Relaxed structures: NbCo7

In NbCo7, one Nb atom in 4 was replaced by Ti or Ta. All runs used one cell of 32 atoms, in which the atoms and the lattice relaxed.

NbCo7 (Fm-3m), spin-polarized, relaxed in r2SCAN (our DFT code):
{"group": "Fm-3m", "cell": {"a": 7.169}, "sites": [["Co", "4b", 0, 0, 0.5], ["Co", "24d", 0, 0.25, 0.25], ["Nb", "4a", 0, 0, 0]]}

NbCo7 (Fm-3m), spin-polarized, relaxed in GAM (VASP):
{"group": "Fm-3m", "cell": {"a": 7.227}, "sites": [["Co", "4b", 0, 0, 0.5], ["Co", "24d", 0, 0.25, 0.25], ["Nb", "4a", 0, 0, 0]]}

Ti substituting for Nb in NbCo7 (Fm-3m), 1 in 4, spin-polarized, relaxed in r2SCAN (our DFT code) (doubtful):
{"group": "Pm-3m", "cell": {"a": 7.163}, "sites": [["Co", "1b", 0.5, 0.5, 0.5], ["Co", "3d", 0, 0, 0.5], ["Co", "12i", 0, 0.248, 0.248], ["Co", "12j", 0.2502, 0.2502, 0.5], ["Nb", "3c", 0, 0.5, 0.5], ["Ti", "1a", 0, 0, 0]]}

Ti substituting for Nb in NbCo7 (Fm-3m), 1 in 4, spin-polarized, relaxed in PBEsol (our DFT code):
{"group": "Pm-3m", "cell": {"a": 7.065}, "sites": [["Co", "1b", 0.5, 0.5, 0.5], ["Co", "3d", 0, 0, 0.5], ["Co", "12i", 0, 0.2475, 0.2475], ["Co", "12j", 0.2499, 0.2499, 0.5], ["Nb", "3c", 0, 0.5, 0.5], ["Ti", "1a", 0, 0, 0]]}

Ti substituting for Nb in NbCo7 (Fm-3m), 1 in 4, spin-polarized, relaxed in GAM (VASP) (doubtful):
{"group": "Pm-3m", "cell": {"a": 7.214}, "sites": [["Co", "1b", 0.5, 0.5, 0.5], ["Co", "3d", 0, 0, 0.5], ["Co", "12i", 0, 0.2479, 0.2479], ["Co", "12j", 0.2498, 0.2498, 0.5], ["Nb", "3c", 0, 0.5, 0.5], ["Ti", "1a", 0, 0, 0]]}

Ta substituting for Nb in NbCo7 (Fm-3m), 1 in 4, spin-polarized, relaxed in r2SCAN (our DFT code):
{"group": "Pm-3m", "cell": {"a": 7.168}, "sites": [["Co", "1b", 0.5, 0.5, 0.5], ["Co", "3d", 0, 0, 0.5], ["Co", "12i", 0, 0.25, 0.25], ["Co", "12j", 0.25, 0.25, 0.5], ["Nb", "3c", 0, 0.5, 0.5], ["Ta", "1a", 0, 0, 0]]}

Ta substituting for Nb in NbCo7 (Fm-3m), 1 in 4, spin-polarized, relaxed in PBEsol (our DFT code):
{"group": "Pm-3m", "cell": {"a": 7.085}, "sites": [["Co", "1b", 0.5, 0.5, 0.5], ["Co", "3d", 0, 0, 0.5], ["Co", "12i", 0, 0.2501, 0.2501], ["Co", "12j", 0.2501, 0.2501, 0.5], ["Nb", "3c", 0, 0.5, 0.5], ["Ta", "1a", 0, 0, 0]]}

Ta substituting for Nb in NbCo7 (Fm-3m), 1 in 4, spin-polarized, relaxed in GAM (VASP):
{"group": "Pm-3m", "cell": {"a": 7.226}, "sites": [["Co", "1b", 0.5, 0.5, 0.5], ["Co", "3d", 0, 0, 0.5], ["Co", "12i", 0, 0.25, 0.25], ["Co", "12j", 0.25, 0.25, 0.5], ["Nb", "3c", 0, 0.5, 0.5], ["Ta", "1a", 0, 0, 0]]}
